Relaxed structures from a DFT study of an adlayer of CH3CH(CH2)CH3 on Al-terminated RuAl(100)

They can include metastable forms and reference structures, such as a clean host or a free molecule. Learned potentials proposed many of the starting structures, and made any amorphous part.

A slab (Al48C32H72Ru36), relaxed in rev-vdW-DF2 with the first 48 atoms held:
188
Lattice="10.7907 0 0 -4.1503 9.9606 0 0 0 27.5" pbc="T T F"
Al 0 0 6
Al 4.15 0.83 6
Al 8.3 1.66 6
Al 1.66 2.49 6
Al 5.81 3.32 6
Al -0.83 4.15 6
Al 3.32 4.98 6
Al 7.471 5.81 6
Al 0.83 6.64 6
Al 4.98 7.471 6
Al -1.66 8.3 6
Al 2.49 9.131 6
Ru 2.075 0.415 7.496
Ru 6.225 1.245 7.496
Ru -0.415 2.075 7.496
Ru 3.735 2.905 7.496
Ru 7.886 3.735 7.496
Ru 1.245 4.565 7.496
Ru 5.395 5.395 7.496
Ru -1.245 6.225 7.496
Ru 2.905 7.056 7.496
Ru 7.055 7.886 7.496
Ru 0.415 8.716 7.496
Ru 4.565 9.546 7.496
Al 0 0 8.993
Al 4.15 0.83 8.993
Al 8.3 1.66 8.993
Al 1.66 2.49 8.993
Al 5.81 3.32 8.993
Al -0.83 4.15 8.993
Al 3.32 4.98 8.993
Al 7.471 5.81 8.993
Al 0.83 6.64 8.993
Al 4.98 7.471 8.993
Al -1.66 8.3 8.993
Al 2.49 9.131 8.993
Ru 2.075 0.415 10.489
Ru 6.225 1.245 10.489
Ru -0.415 2.075 10.489
Ru 3.735 2.905 10.489
Ru 7.886 3.735 10.489
Ru 1.245 4.565 10.489
Ru 5.395 5.395 10.489
Ru -1.245 6.225 10.489
Ru 2.905 7.056 10.489
Ru 7.055 7.886 10.489
Ru 0.415 8.716 10.489
Ru 4.565 9.546 10.489
Al 10.759 0.031 12.007
Al 4.177 0.833 11.977
Al 8.291 1.7 11.996
Al 1.621 2.467 12.004
Al 5.851 3.298 12.012
Al -0.856 4.119 12.002
Al 3.324 4.99 11.954
Al 7.491 5.766 11.997
Al 0.824 6.628 11.954
Al 4.98 7.481 11.986
Al -1.637 8.288 11.951
Al 2.483 9.178 11.986
Ru 7.068 7.869 13.434
Ru 2.039 0.395 13.482
Ru 3.743 2.909 13.461
Ru 1.215 4.513 13.491
Ru 5.457 5.352 13.491
Ru -1.244 6.161 13.509
Ru 2.913 7.107 13.462
Ru 0.445 8.717 13.492
Ru 4.508 9.623 13.519
Ru 6.306 1.31 13.641
Ru -0.524 2.093 13.637
Ru 7.911 3.718 13.701
Al 4.143 0.831 14.741
Al 3.317 5.007 14.682
Al 0.859 6.629 14.717
Al -1.657 8.281 14.716
Al 5.032 7.445 14.842
Al 1.664 2.423 14.951
Al 6.6 9.885 14.989
Al 7.521 5.869 15.074
Al 2.451 9.145 15.072
Al 5.717 3.374 15.188
Al -0.741 4.21 15.247
Al 8.241 1.769 15.416
H -0.994 7.563 16.487
H 4.116 1.743 16.629
H 9.107 0.117 16.728
H 1.121 4.609 16.748
H -0.111 9.871 16.707
C 4.885 7.456 16.788
H -2.59 8.425 16.765
H 1.787 0.151 16.878
C 1.655 2.218 16.936
H 3.89 3.657 16.932
H 3.878 7.864 16.858
C 5.971 9.684 16.906
H 5.08 4.917 17.034
H -0.022 5.864 17.042
H 2.461 6.47 17.012
C 4.973 3.828 17.099
C 0.092 4.763 17.117
C 7.662 5.819 17.094
C 2.31 9.32 17.085
H 6.028 0.363 17.207
C 3.748 0.86 17.192
H 0.586 2.244 17.188
H 4.797 6.46 17.235
C -1.737 7.91 17.239
H 7.935 4.765 17.256
H 0.592 8.09 17.293
H 2.107 3.082 17.427
H 6.625 5.896 17.426
C 2.255 0.938 17.475
C 8.307 2.197 17.504
H 9.227 2.806 17.455
H 3.305 9.432 17.518
H 10.58 0.476 17.555
H 7.511 2.948 17.583
H 6.763 7.853 17.643
C 5.794 8.336 17.607
C 1.514 8.27 17.866
H -1.219 8.614 17.888
C -2.213 6.691 17.979
C 2.175 6.91 17.98
H 4.369 0.89 18.091
H -1.32 6.103 18.135
H 5.962 2.466 18.393
H 1.448 6.252 18.435
H 8.594 0.314 18.478
H -0.099 3.198 18.519
C 5.351 3.356 18.535
C 0.124 4.259 18.613
H 3.065 6.927 18.622
H 2.349 4.379 18.671
C 8.383 1.324 18.812
H 1.002 0.057 19.044
C 1.939 0.616 18.957
H 3.362 2.516 18.96
H 7.17 4.5 19.004
C 5.284 8.331 19.07
H 6.247 0.901 19.215
H 4.223 8.593 19.153
C 1.485 4.322 19.335
C 1.094 8.599 19.312
H 2.72 0.005 19.432
H -0.29 1.686 19.355
C 6.155 4.354 19.366
H 5.642 5.329 19.376
C -2.646 7.12 19.398
H -3.307 7.982 19.405
H 0.579 9.558 19.441
C 4.21 2.956 19.47
H -1.887 4.621 19.479
H 5.381 7.31 19.471
H 1.83 1.52 19.565
C 7.162 1.198 19.726
C -0.827 4.773 19.693
H 0.423 7.809 19.689
H 5.844 8.998 19.741
C 9.508 1.64 19.805
H -0.639 5.827 19.928
H 1.59 3.43 19.97
H 3.849 3.827 20.031
H 1.548 5.185 20.017
H 7.66 6.318 19.965
H -1.752 7.427 19.965
H 1.974 8.61 19.97
H 4.581 2.232 20.216
H 6.976 2.121 20.29
H 9.309 2.573 20.339
H 6.215 4.014 20.413
H 7.377 0.414 20.471
H 9.541 0.848 20.571
H -0.596 4.227 20.621
H 3.349 6.485 21.043
C 3.379 6.559 22.148
H 5.36 7.486 22.142
H 4.016 8.652 22.101
H 4.876 4.975 22.33
H 1.253 6.079 22.341
H 1.595 7.825 22.252
H 3.195 4.396 22.414
C 4.345 7.687 22.518
C 1.964 6.865 22.644
C 3.868 5.219 22.7
H 4.406 7.799 23.613
H 1.947 6.924 23.745
H 3.912 5.25 23.801

A slab (Al48C36H81Ru36), relaxed in rev-vdW-DF2 with the first 48 atoms held:
201
Lattice="10.7907 0 0 -4.1503 9.9606 0 0 0 27.5" pbc="T T F"
Al 0 0 6
Al 4.15 0.83 6
Al 8.3 1.66 6
Al 1.66 2.49 6
Al 5.81 3.32 6
Al -0.83 4.15 6
Al 3.32 4.98 6
Al 7.471 5.81 6
Al 0.83 6.64 6
Al 4.98 7.471 6
Al -1.66 8.3 6
Al 2.49 9.131 6
Ru 2.075 0.415 7.496
Ru 6.225 1.245 7.496
Ru -0.415 2.075 7.496
Ru 3.735 2.905 7.496
Ru 7.886 3.735 7.496
Ru 1.245 4.565 7.496
Ru 5.395 5.395 7.496
Ru -1.245 6.225 7.496
Ru 2.905 7.056 7.496
Ru 7.055 7.886 7.496
Ru 0.415 8.716 7.496
Ru 4.565 9.546 7.496
Al 0 0 8.993
Al 4.15 0.83 8.993
Al 8.3 1.66 8.993
Al 1.66 2.49 8.993
Al 5.81 3.32 8.993
Al -0.83 4.15 8.993
Al 3.32 4.98 8.993
Al 7.471 5.81 8.993
Al 0.83 6.64 8.993
Al 4.98 7.471 8.993
Al -1.66 8.3 8.993
Al 2.49 9.131 8.993
Ru 2.075 0.415 10.489
Ru 6.225 1.245 10.489
Ru -0.415 2.075 10.489
Ru 3.735 2.905 10.489
Ru 7.886 3.735 10.489
Ru 1.245 4.565 10.489
Ru 5.395 5.395 10.489
Ru -1.245 6.225 10.489
Ru 2.905 7.056 10.489
Ru 7.055 7.886 10.489
Ru 0.415 8.716 10.489
Ru 4.565 9.546 10.489
Al 0.014 0.01 11.933
Al 1.655 2.462 11.943
Al 5.824 3.329 11.937
Al 7.466 5.785 11.94
Al 0.847 6.65 11.935
Al 2.486 9.103 11.941
Al 4.157 0.889 11.956
Al 8.252 1.635 11.951
Al -0.822 4.207 11.951
Al 3.279 4.957 11.951
Al 4.989 7.53 11.958
Al -1.706 8.276 11.952
Ru 0.305 8.795 13.446
Ru 6.233 1.224 13.511
Ru -0.527 2.167 13.451
Ru 3.729 2.906 13.517
Ru 1.264 4.55 13.501
Ru 5.293 5.48 13.451
Ru -1.246 6.216 13.507
Ru 7.073 7.872 13.513
Ru 4.561 9.55 13.513
Ru 2.267 0.288 13.818
Ru 8.066 3.593 13.824
Ru 3.086 6.926 13.805
Al -0.01 0.06 14.565
Al 1.597 2.457 14.632
Al 5.796 3.369 14.575
Al 7.423 5.773 14.621
Al 0.814 6.681 14.576
Al 2.431 9.091 14.625
Al -0.539 4.483 15.246
Al 4.437 1.213 15.271
Al 8.078 1.212 15.309
Al 3.118 4.549 15.298
Al 5.269 7.849 15.257
Al -1.855 7.853 15.297
H -0.819 2.227 15.949
H 5.113 5.572 15.851
H 0.092 8.968 15.874
C 1.47 0.606 16.014
C 7.288 3.856 16.019
C 2.288 7.247 16.004
H -3.435 9.791 16.325
H 2.372 0.147 16.403
H 6.516 3.111 16.371
H 8.189 3.385 16.395
H 1.539 6.487 16.364
H 3.207 6.797 16.358
H 1.476 2.787 16.582
H 7.475 6.019 16.572
H 2.449 9.405 16.593
C 1.056 1.798 16.916
C -0.436 1.889 16.93
C 6.945 5.078 16.892
C 5.469 5.296 16.863
C 1.931 8.454 16.897
C 0.452 8.658 16.874
H 4.941 4.383 17.149
H -0.069 7.728 17.114
H 9.911 0.917 17.152
H 3.771 2.612 17.225
H -1.21 5.829 17.214
H 4.567 9.23 17.222
C -0.784 4.818 17.332
C 5.003 8.221 17.332
H 3.296 0.968 17.422
C 4.178 1.596 17.354
H -1.651 4.174 17.433
H 1.657 4.507 17.405
H 4.139 7.572 17.437
H 7.472 7.759 17.419
H 6.576 1.19 17.473
C 2.731 4.646 17.548
H 5.177 6.085 17.537
H 2.847 5.724 17.578
C -2.248 7.895 17.577
H -2.113 8.973 17.622
H 0.146 9.406 17.589
C 7.649 1.276 17.652
H 7.829 2.347 17.693
H -0.778 2.593 17.674
H -3.8 9.682 17.912
H 0.774 6.604 18.02
H 5.842 3.27 18.087
C 1.523 1.669 18.361
C 7.35 4.925 18.355
C 2.338 8.264 18.355
H 2.759 7.282 18.545
H 1.932 0.686 18.575
H 2.291 2.394 18.562
H 7.732 3.932 18.572
H 8.124 5.629 18.592
H 3.082 8.991 18.612
H 5.509 0.61 18.729
H 0.633 3.903 18.675
C -0.051 4.752 18.726
H 6.392 7.26 18.669
C 5.75 8.142 18.712
C 4.866 1.491 18.773
C 0.771 6.016 18.928
C 6.619 9.365 18.87
C 5.744 2.712 19.006
H 3.798 3.366 18.952
H 6.494 5.093 19.011
H -1.219 6.577 18.975
H 1.48 8.378 19.017
H 4.468 9.873 19.047
H 0.691 1.827 19.051
C 3.18 4.244 19.06
H 4.689 5.862 19.055
C -1.825 7.464 19.083
H -0.233 8.993 19.132
C 8.039 0.815 19.166
H 9.647 2.323 19.236
H 1.794 5.822 19.186
H 10.226 0.235 19.295
H 6.736 2.471 19.344
H -3.325 9.21 19.527
C 4.018 5.333 19.721
H 0.396 6.646 19.733
H 5.348 3.382 19.767
C -0.977 8.526 19.766
C 8.921 1.835 19.877
H 8.896 4.477 20.037
H 2.991 1.268 20.066
C 4.075 1.309 20.124
C -0.811 4.544 20.088
H 3.929 7.98 20.077
C 5.016 8.019 20.1
H 1.552 3.079 20.21
H 3.365 6.079 20.189
H 7.238 6.375 20.16
H -1.618 9.321 20.157
H 2.165 9.668 20.223
H 8.308 2.621 20.334
C 2.27 3.89 20.302
C -2.76 7.105 20.303
C 7.086 0.46 20.374
H 4.623 4.928 20.549
H 4.407 0.407 20.644
H -0.451 3.647 20.602
H 5.36 7.133 20.644
H -0.453 8.116 20.647
H 9.473 1.372 20.713
H 1.744 4.759 20.708
H 5.29 8.874 20.734
H 6.611 1.34 20.817
H 4.316 2.135 20.803
H -0.583 5.373 20.767
H -3.206 7.986 20.775
H 2.973 3.582 21.09
H -2.089 6.679 21.062
H 7.751 0.059 21.154

A slab (Al48C36H81Ru36), relaxed in rev-vdW-DF2 with the first 48 atoms held:
201
Lattice="10.7907 0 0 -4.1503 9.9606 0 0 0 27.5" pbc="T T F"
Al 0 0 6
Al 4.15 0.83 6
Al 8.3 1.66 6
Al 1.66 2.49 6
Al 5.81 3.32 6
Al -0.83 4.15 6
Al 3.32 4.98 6
Al 7.471 5.81 6
Al 0.83 6.64 6
Al 4.98 7.471 6
Al -1.66 8.3 6
Al 2.49 9.131 6
Ru 2.075 0.415 7.496
Ru 6.225 1.245 7.496
Ru -0.415 2.075 7.496
Ru 3.735 2.905 7.496
Ru 7.886 3.735 7.496
Ru 1.245 4.565 7.496
Ru 5.395 5.395 7.496
Ru -1.245 6.225 7.496
Ru 2.905 7.056 7.496
Ru 7.055 7.886 7.496
Ru 0.415 8.716 7.496
Ru 4.565 9.546 7.496
Al 0 0 8.993
Al 4.15 0.83 8.993
Al 8.3 1.66 8.993
Al 1.66 2.49 8.993
Al 5.81 3.32 8.993
Al -0.83 4.15 8.993
Al 3.32 4.98 8.993
Al 7.471 5.81 8.993
Al 0.83 6.64 8.993
Al 4.98 7.471 8.993
Al -1.66 8.3 8.993
Al 2.49 9.131 8.993
Ru 2.075 0.415 10.489
Ru 6.225 1.245 10.489
Ru -0.415 2.075 10.489
Ru 3.735 2.905 10.489
Ru 7.886 3.735 10.489
Ru 1.245 4.565 10.489
Ru 5.395 5.395 10.489
Ru -1.245 6.225 10.489
Ru 2.905 7.056 10.489
Ru 7.055 7.886 10.489
Ru 0.415 8.716 10.489
Ru 4.565 9.546 10.489
Al 0.015 0.011 11.932
Al 1.655 2.463 11.942
Al 5.825 3.33 11.936
Al 7.467 5.785 11.94
Al 0.847 6.65 11.935
Al 2.486 9.103 11.941
Al 4.157 0.89 11.956
Al 8.253 1.636 11.951
Al -0.821 4.208 11.952
Al 3.279 4.957 11.951
Al 4.989 7.531 11.958
Al -1.705 8.277 11.951
Ru 5.294 5.48 13.45
Ru 0.307 8.796 13.446
Ru 6.236 1.226 13.51
Ru -0.526 2.167 13.451
Ru 3.731 2.906 13.516
Ru 1.265 4.552 13.503
Ru -1.244 6.218 13.508
Ru 7.075 7.873 13.512
Ru 4.562 9.551 13.513
Ru 2.269 0.287 13.82
Ru 8.069 3.597 13.823
Ru 3.089 6.926 13.807
Al -0.008 0.06 14.566
Al 1.599 2.458 14.63
Al 5.798 3.37 14.574
Al 7.424 5.775 14.622
Al 0.817 6.685 14.576
Al 2.433 9.092 14.625
Al -0.536 4.489 15.25
Al 4.441 1.212 15.269
Al 8.081 1.215 15.309
Al 3.119 4.548 15.299
Al -1.851 7.855 15.298
Al 5.273 7.851 15.257
H -0.804 2.223 15.935
H 5.104 5.579 15.853
H 0.098 8.968 15.88
C 1.475 0.601 16.014
C 7.289 3.872 16.017
C 2.296 7.247 16.006
H -3.431 9.788 16.329
H 2.378 0.142 16.401
H 6.52 3.124 16.369
H 8.192 3.406 16.392
H 1.543 6.487 16.364
H 3.213 6.794 16.361
H 1.498 2.781 16.579
H 7.46 6.038 16.571
H 2.456 9.405 16.593
C 1.068 1.796 16.912
C -0.423 1.9 16.923
C 6.939 5.092 16.892
C 5.461 5.299 16.865
C 1.939 8.454 16.899
C 0.46 8.657 16.879
H 4.939 4.382 17.146
H -0.06 7.726 17.118
H 9.917 0.935 17.16
H 3.774 2.61 17.224
H -1.206 5.842 17.216
H 4.583 9.233 17.221
C -0.782 4.83 17.336
C 5.013 8.223 17.333
H 3.302 0.965 17.422
C 4.184 1.594 17.351
H -1.651 4.187 17.437
H 1.657 4.497 17.41
H 4.146 7.578 17.436
H 7.48 7.771 17.427
H 6.585 1.194 17.462
H 5.162 6.082 17.543
C 7.658 1.284 17.635
C 2.73 4.64 17.554
H 2.842 5.719 17.583
C -2.24 7.904 17.586
H -2.103 8.981 17.63
H 0.155 9.403 17.596
H 7.834 2.355 17.675
H -0.762 2.619 17.653
H -3.823 9.707 17.919
H 0.795 6.601 18.019
H 5.85 3.272 18.073
C 1.529 1.667 18.359
C 7.348 4.94 18.354
C 2.351 8.266 18.356
H 2.769 7.283 18.547
H 1.939 0.684 18.574
H 2.295 2.392 18.564
H 7.734 3.948 18.571
H 8.12 5.647 18.588
H 3.098 8.991 18.61
H 5.524 0.614 18.721
H 0.629 3.909 18.681
C -0.049 4.762 18.73
H 6.398 7.259 18.672
C 5.757 8.142 18.716
C 4.878 1.493 18.766
C 0.78 6.021 18.93
C 6.627 9.364 18.879
H 0.694 1.823 19.045
C 5.753 2.716 18.993
H 3.797 3.36 18.956
H 6.493 5.105 19.012
H -1.214 6.581 18.982
H 1.495 8.384 19.021
H 4.491 9.889 19.029
C 8.057 0.828 19.148
C 3.179 4.237 19.065
H 4.695 5.849 19.067
C -1.817 7.469 19.092
H -0.224 8.996 19.139
H 9.66 2.343 19.211
H 1.798 5.822 19.2
H 10.247 0.221 19.346
H 6.746 2.479 19.329
H -3.295 9.195 19.502
C 4.018 5.324 19.729
H 0.401 6.66 19.727
H 5.358 3.389 19.753
C -0.967 8.529 19.775
C 8.933 1.857 19.853
H 8.896 4.504 20.043
H 3.008 1.266 20.064
C 4.093 1.312 20.12
C -0.81 4.56 20.093
H 3.933 7.978 20.077
C 5.019 8.013 20.101
H 1.544 3.076 20.21
H 3.366 6.074 20.193
H 7.248 6.378 20.171
H -1.606 9.324 20.17
H 2.189 9.681 20.215
H 8.315 2.643 20.3
C 2.267 3.883 20.306
C -2.754 7.112 20.312
C 7.111 0.473 20.361
H 4.429 0.412 20.643
H -0.457 3.661 20.607
H 4.617 4.916 20.56
H 5.36 7.125 20.642
H 9.484 1.404 20.695
H 1.744 4.753 20.715
H -0.441 8.117 20.654
H 5.294 8.865 20.74
H 6.636 1.355 20.805
H 4.331 2.141 20.796
H -0.573 5.388 20.772
H -3.205 7.993 20.779
H 7.779 0.076 21.138
H 2.967 3.568 21.093
H -2.083 6.692 21.075
